Relaxed structures from a DFT study of Ru(CH3C(O)CHC(CH2)O)(acac)(CO)2 adsorbed on Ru(0001)

They can include metastable forms and reference structures, such as a clean host or a free molecule. Learned potentials proposed many of the starting structures, and made any amorphous part.

A slab (C12H13O6Ru101), relaxed in rev-vdW-DF2 with the first 50 atoms held:
132
Lattice="13.5531 0 0 -6.7765 11.7373 0 0 0 27.5" pbc="T T F"
Ru 0 1.565 6
Ru 2.711 1.565 6
Ru 5.421 1.565 6
Ru 8.132 1.565 6
Ru 10.842 1.565 6
Ru -1.355 3.912 6
Ru 1.355 3.912 6
Ru 4.066 3.912 6
Ru 6.777 3.912 6
Ru 9.487 3.912 6
Ru -2.711 6.26 6
Ru 0 6.26 6
Ru 2.711 6.26 6
Ru 5.421 6.26 6
Ru 8.132 6.26 6
Ru -4.066 8.607 6
Ru -1.355 8.607 6
Ru 1.355 8.607 6
Ru 4.066 8.607 6
Ru 6.776 8.607 6
Ru -5.421 10.955 6
Ru -2.711 10.955 6
Ru 0 10.955 6
Ru 2.711 10.955 6
Ru 5.421 10.955 6
Ru 1.355 0.782 8.138
Ru 4.066 0.782 8.138
Ru 6.777 0.782 8.138
Ru 9.487 0.782 8.138
Ru 12.198 0.782 8.138
Ru 0 3.13 8.138
Ru 2.711 3.13 8.138
Ru 5.421 3.13 8.138
Ru 8.132 3.13 8.138
Ru 10.843 3.13 8.138
Ru -1.355 5.477 8.138
Ru 1.355 5.477 8.138
Ru 4.066 5.477 8.138
Ru 6.777 5.477 8.138
Ru 9.487 5.477 8.138
Ru -2.711 7.825 8.138
Ru 0 7.825 8.138
Ru 2.711 7.825 8.138
Ru 5.421 7.825 8.138
Ru 8.132 7.825 8.138
Ru -4.066 10.172 8.138
Ru -1.355 10.172 8.138
Ru 1.355 10.172 8.138
Ru 4.066 10.172 8.138
Ru 6.777 10.172 8.138
Ru 8.127 1.565 10.216
Ru 10.856 1.574 10.245
Ru -0.001 1.56 10.286
Ru 2.704 1.571 10.265
Ru 5.429 1.565 10.281
Ru -1.353 3.92 10.267
Ru 1.345 3.919 10.278
Ru 4.066 3.918 10.265
Ru 6.782 3.904 10.302
Ru 9.47 3.906 10.285
Ru -2.716 6.265 10.288
Ru -0.001 6.268 10.276
Ru 2.711 6.265 10.28
Ru 5.424 6.259 10.277
Ru 8.125 6.259 10.273
Ru -4.068 8.606 10.269
Ru -1.353 8.609 10.284
Ru 1.354 8.612 10.288
Ru 4.069 8.602 10.274
Ru 6.776 8.61 10.276
Ru 2.715 10.933 10.259
Ru -5.424 10.953 10.269
Ru -2.707 10.951 10.274
Ru 0.003 10.955 10.309
Ru 5.423 10.952 10.274
Ru 1.333 0.792 12.322
Ru 9.562 0.751 12.289
Ru 0.013 3.144 12.333
Ru 2.663 3.167 12.317
Ru 10.877 3.185 12.322
Ru -1.354 5.484 12.336
Ru 1.35 5.483 12.337
Ru 4.05 5.499 12.335
Ru 6.772 5.508 12.34
Ru 9.499 5.502 12.341
Ru -2.721 7.799 12.331
Ru 0.007 7.803 12.339
Ru 2.729 7.81 12.339
Ru 5.428 7.817 12.347
Ru 8.123 7.823 12.34
Ru 4.093 10.129 12.318
Ru -4.117 10.155 12.32
Ru 6.779 10.16 12.339
Ru 3.998 0.783 12.354
Ru 6.776 0.772 12.411
Ru 12.216 0.797 12.373
Ru 5.369 3.168 12.394
Ru -1.383 10.159 12.379
Ru 1.386 10.167 12.417
Ru 8.166 3.144 12.461
C 10.3 1.059 14.192
Ru 8.383 1.268 14.45
O 6.319 0.882 14.467
C 5.162 1.556 14.482
C 8.464 3.288 14.494
O -1.799 10.27 14.461
C 3.969 0.733 14.577
O 11.443 0.956 14.605
C 5.143 2.992 14.576
O 1.452 10.768 14.571
C -2.754 11.044 14.826
H 4.195 3.42 14.92
H 0.075 8.5 14.904
H 3.086 1.238 14.975
H 1.815 8.154 15.035
H 6.018 3.442 15.052
O 8.58 4.128 15.324
H -4.052 9.411 15.367
C 0.968 8.648 15.544
C 1.237 10.113 15.673
C -3.824 10.435 15.693
H -4.741 11.038 15.71
O 8.465 1.292 16.537
H 0.794 8.168 16.514
H -3.425 10.379 16.722
C 1.263 10.692 16.946
C 8.274 0.297 17.314
H 1.095 10.002 17.771
C 8.317 0.647 18.781
H 9.332 0.985 19.037
H 7.641 1.493 18.972
H 1.269 11.54 19.424

A slab (C12H13O6Ru101), relaxed in rev-vdW-DF2 with the first 50 atoms held:
132
Lattice="13.5531 0 0 -6.7765 11.7373 0 0 0 27.5" pbc="T T F"
Ru 0 1.565 6
Ru 2.711 1.565 6
Ru 5.421 1.565 6
Ru 8.132 1.565 6
Ru 10.842 1.565 6
Ru -1.355 3.912 6
Ru 1.355 3.912 6
Ru 4.066 3.912 6
Ru 6.777 3.912 6
Ru 9.487 3.912 6
Ru -2.711 6.26 6
Ru 0 6.26 6
Ru 2.711 6.26 6
Ru 5.421 6.26 6
Ru 8.132 6.26 6
Ru -4.066 8.607 6
Ru -1.355 8.607 6
Ru 1.355 8.607 6
Ru 4.066 8.607 6
Ru 6.776 8.607 6
Ru -5.421 10.955 6
Ru -2.711 10.955 6
Ru 0 10.955 6
Ru 2.711 10.955 6
Ru 5.421 10.955 6
Ru 1.355 0.782 8.138
Ru 4.066 0.782 8.138
Ru 6.777 0.782 8.138
Ru 9.487 0.782 8.138
Ru 12.198 0.782 8.138
Ru 0 3.13 8.138
Ru 2.711 3.13 8.138
Ru 5.421 3.13 8.138
Ru 8.132 3.13 8.138
Ru 10.843 3.13 8.138
Ru -1.355 5.477 8.138
Ru 1.355 5.477 8.138
Ru 4.066 5.477 8.138
Ru 6.777 5.477 8.138
Ru 9.487 5.477 8.138
Ru -2.711 7.825 8.138
Ru 0 7.825 8.138
Ru 2.711 7.825 8.138
Ru 5.421 7.825 8.138
Ru 8.132 7.825 8.138
Ru -4.066 10.172 8.138
Ru -1.355 10.172 8.138
Ru 1.355 10.172 8.138
Ru 4.066 10.172 8.138
Ru 6.777 10.172 8.138
Ru 5.422 10.949 10.231
Ru 0.002 1.564 10.282
Ru 2.71 1.565 10.267
Ru 5.415 1.562 10.282
Ru 8.127 1.562 10.268
Ru 10.835 1.56 10.275
Ru -1.352 3.911 10.282
Ru 1.355 3.911 10.271
Ru 4.067 3.915 10.276
Ru 6.77 3.912 10.28
Ru 9.482 3.912 10.274
Ru -2.713 6.266 10.286
Ru -0.003 6.257 10.271
Ru 2.705 6.255 10.291
Ru 5.413 6.255 10.282
Ru 8.128 6.257 10.275
Ru -4.059 8.616 10.281
Ru -1.364 8.606 10.273
Ru 1.352 8.605 10.278
Ru 4.057 8.603 10.274
Ru 6.779 8.604 10.256
Ru -5.401 10.96 10.27
Ru -2.71 10.953 10.277
Ru -0.004 10.953 10.282
Ru 2.706 10.956 10.277
Ru 12.2 0.742 12.329
Ru 1.389 0.793 12.319
Ru 4.067 0.806 12.339
Ru 6.747 0.788 12.335
Ru 2.734 3.124 12.332
Ru 5.416 3.121 12.342
Ru 8.087 3.151 12.327
Ru 1.384 5.482 12.328
Ru 4.061 5.463 12.342
Ru 6.775 5.46 12.341
Ru 9.432 5.464 12.317
Ru 0.029 7.831 12.321
Ru 2.673 7.774 12.344
Ru 8.105 7.788 12.312
Ru -1.328 10.2 12.335
Ru 1.308 10.166 12.32
Ru 6.743 10.155 12.281
Ru 9.444 0.773 12.394
Ru 0.029 3.114 12.361
Ru 10.824 3.143 12.375
Ru -1.35 5.502 12.356
Ru -2.728 7.824 12.375
Ru 5.447 7.809 12.353
Ru 4.02 10.091 12.435
Ru -4.093 10.19 12.443
H -0.96 5.809 14.297
C 3.683 9.598 14.338
O -0.193 3.135 14.415
O -2.917 7.946 14.439
O 11.976 0.67 14.459
C 10.85 1.397 14.493
C 9.54 0.819 14.599
C 10.951 2.857 14.555
C -1.393 3.632 14.554
H 8.381 8.921 14.603
C -4.436 9.738 14.637
Ru 5.624 10.233 14.573
C -3.082 9.228 14.67
H 8.768 1.507 14.959
H 10.079 3.352 14.987
C -1.48 5.07 14.998
H -0.972 9.444 14.988
H 2.688 11.562 15.035
H 3.434 0.607 15.108
C 5.979 8.502 15.091
O 2.903 9.173 15.137
H -2.497 5.424 15.199
H -1.863 10.978 15.227
C -4.98 10.925 15.269
C -1.91 9.893 15.35
O -6.23 11.045 15.484
O 6.174 7.492 15.642
C 2.625 0.326 15.799
H -0.846 5.193 15.893
H 1.971 1.193 15.955
H -1.985 9.665 16.431
H 3.077 0.039 16.763

A slab (C12H13O6Ru101), relaxed in rev-vdW-DF2 with the first 50 atoms held:
132
Lattice="13.5531 0 0 -6.7765 11.7373 0 0 0 27.5" pbc="T T F"
Ru 0 1.565 6
Ru 2.711 1.565 6
Ru 5.421 1.565 6
Ru 8.132 1.565 6
Ru 10.842 1.565 6
Ru -1.355 3.912 6
Ru 1.355 3.912 6
Ru 4.066 3.912 6
Ru 6.777 3.912 6
Ru 9.487 3.912 6
Ru -2.711 6.26 6
Ru 0 6.26 6
Ru 2.711 6.26 6
Ru 5.421 6.26 6
Ru 8.132 6.26 6
Ru -4.066 8.607 6
Ru -1.355 8.607 6
Ru 1.355 8.607 6
Ru 4.066 8.607 6
Ru 6.776 8.607 6
Ru -5.421 10.955 6
Ru -2.711 10.955 6
Ru 0 10.955 6
Ru 2.711 10.955 6
Ru 5.421 10.955 6
Ru 1.355 0.782 8.138
Ru 4.066 0.782 8.138
Ru 6.777 0.782 8.138
Ru 9.487 0.782 8.138
Ru 12.198 0.782 8.138
Ru 0 3.13 8.138
Ru 2.711 3.13 8.138
Ru 5.421 3.13 8.138
Ru 8.132 3.13 8.138
Ru 10.843 3.13 8.138
Ru -1.355 5.477 8.138
Ru 1.355 5.477 8.138
Ru 4.066 5.477 8.138
Ru 6.777 5.477 8.138
Ru 9.487 5.477 8.138
Ru -2.711 7.825 8.138
Ru 0 7.825 8.138
Ru 2.711 7.825 8.138
Ru 5.421 7.825 8.138
Ru 8.132 7.825 8.138
Ru -4.066 10.172 8.138
Ru -1.355 10.172 8.138
Ru 1.355 10.172 8.138
Ru 4.066 10.172 8.138
Ru 6.777 10.172 8.138
Ru 5.439 6.27 10.246
Ru -0.001 1.56 10.282
Ru 2.716 1.552 10.264
Ru 5.422 1.573 10.3
Ru 8.129 1.567 10.276
Ru 10.84 1.568 10.272
Ru -1.364 3.915 10.292
Ru 1.349 3.917 10.282
Ru 4.074 3.917 10.263
Ru 6.775 3.905 10.28
Ru 9.486 3.906 10.272
Ru -2.704 6.259 10.279
Ru 0.003 6.258 10.283
Ru 2.712 6.269 10.269
Ru 8.14 6.256 10.281
Ru -4.067 8.6 10.283
Ru -1.357 8.61 10.271
Ru 1.348 8.606 10.276
Ru 4.063 8.608 10.265
Ru 6.778 8.61 10.27
Ru -5.42 10.954 10.278
Ru -2.705 10.956 10.283
Ru -0.001 10.961 10.274
Ru 2.707 10.953 10.265
Ru 5.421 10.959 10.273
Ru 6.812 0.776 12.341
Ru 9.486 0.775 12.341
Ru 12.145 0.754 12.326
Ru 2.719 3.111 12.309
Ru 8.138 3.123 12.341
Ru 10.793 3.103 12.329
Ru 1.418 5.471 12.348
Ru 4.119 5.494 12.302
Ru 6.815 5.486 12.327
Ru 9.47 5.474 12.332
Ru -2.734 7.825 12.315
Ru 5.452 7.828 12.318
Ru 8.111 7.801 12.33
Ru 6.731 10.143 12.322
Ru -1.32 10.175 12.321
Ru 1.342 10.221 12.324
Ru 4.084 10.192 12.324
Ru 1.316 0.75 12.381
Ru 4.092 0.755 12.364
Ru -0.049 3.111 12.366
Ru 5.414 3.17 12.373
Ru -1.356 5.471 12.376
Ru -0.017 7.839 12.396
Ru 2.741 7.873 12.368
Ru -4.067 10.112 12.382
H -0.348 3.653 14.201
H -3.723 9.57 14.233
O 3.869 0.589 14.418
O 2.479 2.912 14.382
C 2.687 0.036 14.525
C 1.36 2.205 14.487
O -1.153 5.595 14.461
O 1.829 5.671 14.5
C 1.63 7.006 14.485
C 2.709 7.947 14.549
C 1.448 0.778 14.575
C 0.273 7.552 14.589
Ru 3.726 4.594 14.719
C -0.96 6.843 14.75
C 0.126 2.91 14.935
H 2.434 8.95 14.89
H 0.58 0.257 14.984
H -3.047 7.327 15.039
H 3.655 7.604 14.957
H 0.258 8.558 15.017
C -4.134 10.346 14.981
C 5.136 3.426 15.117
H -0.661 2.224 15.264
H -5.129 10.009 15.292
C 4.879 5.859 15.365
C -2.07 7.514 15.516
O 5.951 2.765 15.616
H -1.899 8.589 15.64
H 0.389 3.633 15.727
O 5.663 6.583 15.834
H -3.404 10.228 15.799
H -2.106 7.04 16.513

A slab (C12H13O6Ru101), relaxed in rev-vdW-DF2 with the first 50 atoms held:
132
Lattice="13.5531 0 0 -6.7765 11.7373 0 0 0 27.5" pbc="T T F"
Ru 0 1.565 6
Ru 2.711 1.565 6
Ru 5.421 1.565 6
Ru 8.132 1.565 6
Ru 10.842 1.565 6
Ru -1.355 3.912 6
Ru 1.355 3.912 6
Ru 4.066 3.912 6
Ru 6.777 3.912 6
Ru 9.487 3.912 6
Ru -2.711 6.26 6
Ru 0 6.26 6
Ru 2.711 6.26 6
Ru 5.421 6.26 6
Ru 8.132 6.26 6
Ru -4.066 8.607 6
Ru -1.355 8.607 6
Ru 1.355 8.607 6
Ru 4.066 8.607 6
Ru 6.776 8.607 6
Ru -5.421 10.955 6
Ru -2.711 10.955 6
Ru 0 10.955 6
Ru 2.711 10.955 6
Ru 5.421 10.955 6
Ru 1.355 0.782 8.138
Ru 4.066 0.782 8.138
Ru 6.777 0.782 8.138
Ru 9.487 0.782 8.138
Ru 12.198 0.782 8.138
Ru 0 3.13 8.138
Ru 2.711 3.13 8.138
Ru 5.421 3.13 8.138
Ru 8.132 3.13 8.138
Ru 10.843 3.13 8.138
Ru -1.355 5.477 8.138
Ru 1.355 5.477 8.138
Ru 4.066 5.477 8.138
Ru 6.777 5.477 8.138
Ru 9.487 5.477 8.138
Ru -2.711 7.825 8.138
Ru 0 7.825 8.138
Ru 2.711 7.825 8.138
Ru 5.421 7.825 8.138
Ru 8.132 7.825 8.138
Ru -4.066 10.172 8.138
Ru -1.355 10.172 8.138
Ru 1.355 10.172 8.138
Ru 4.066 10.172 8.138
Ru 6.777 10.172 8.138
Ru -0.009 1.568 10.27
Ru 2.712 1.567 10.271
Ru 5.428 1.571 10.264
Ru 8.126 1.569 10.268
Ru 10.841 1.563 10.274
Ru -1.358 3.91 10.272
Ru 1.351 3.914 10.284
Ru 4.07 3.904 10.285
Ru 6.773 3.908 10.278
Ru 9.485 3.909 10.268
Ru -2.713 6.26 10.269
Ru -0.005 6.268 10.27
Ru 2.71 6.254 10.278
Ru 5.427 6.265 10.283
Ru 8.133 6.262 10.272
Ru -4.068 8.605 10.271
Ru -1.366 8.614 10.274
Ru 1.349 8.616 10.272
Ru 4.074 8.611 10.276
Ru 6.786 8.614 10.255
Ru -5.428 10.959 10.279
Ru -2.716 10.963 10.283
Ru 0.004 10.96 10.286
Ru 2.711 10.953 10.287
Ru 5.417 10.953 10.278
Ru 1.339 0.756 12.324
Ru 4.065 0.756 12.314
Ru 6.79 0.804 12.329
Ru 9.498 0.806 12.335
Ru 12.197 0.787 12.341
Ru -0.045 3.116 12.325
Ru 8.169 3.099 12.328
Ru 10.831 3.127 12.34
Ru -1.401 5.455 12.321
Ru 4.093 5.471 12.341
Ru 6.832 5.479 12.331
Ru 9.515 5.475 12.33
Ru -2.761 7.808 12.326
Ru 2.724 7.829 12.326
Ru 8.148 7.838 12.327
Ru -4.087 10.176 12.329
Ru 4.093 10.193 12.339
Ru 6.79 10.182 12.332
Ru 2.681 3.114 12.354
Ru 1.317 5.458 12.366
Ru -0.049 7.821 12.363
Ru 5.439 7.847 12.355
Ru -1.414 10.2 12.354
Ru 1.353 10.192 12.369
Ru 5.425 3.129 12.491
O 2.676 2.944 14.447
C 5.422 4.33 14.445
O 4.465 5.323 14.443
O 2.541 7.648 14.415
O 1.166 10.02 14.429
H -1.514 10.681 14.43
H 7.306 5.518 14.453
C 1.378 6.995 14.47
C 1.326 5.569 14.557
C 0.17 7.801 14.552
C 0.139 9.237 14.606
C 5.06 2.941 14.69
Ru 4.653 7.458 14.838
C 3.742 2.42 14.92
H 2.235 5.077 14.903
C 6.761 4.723 15.024
H 0.395 5.149 14.953
H -0.703 7.291 14.968
H 7.438 3.861 15.087
C -1.108 9.896 15.134
H 5.855 2.353 15.154
C 4.541 9.236 15.337
H 2.896 0.507 15.407
C 6.393 7.624 15.372
H -1.913 9.193 15.377
O 7.473 7.829 15.762
O 4.482 10.315 15.758
C 3.556 1.262 15.861
H 6.606 5.149 16.033
H -0.825 10.485 16.024
H 4.507 0.806 16.162
H 3.044 1.64 16.762
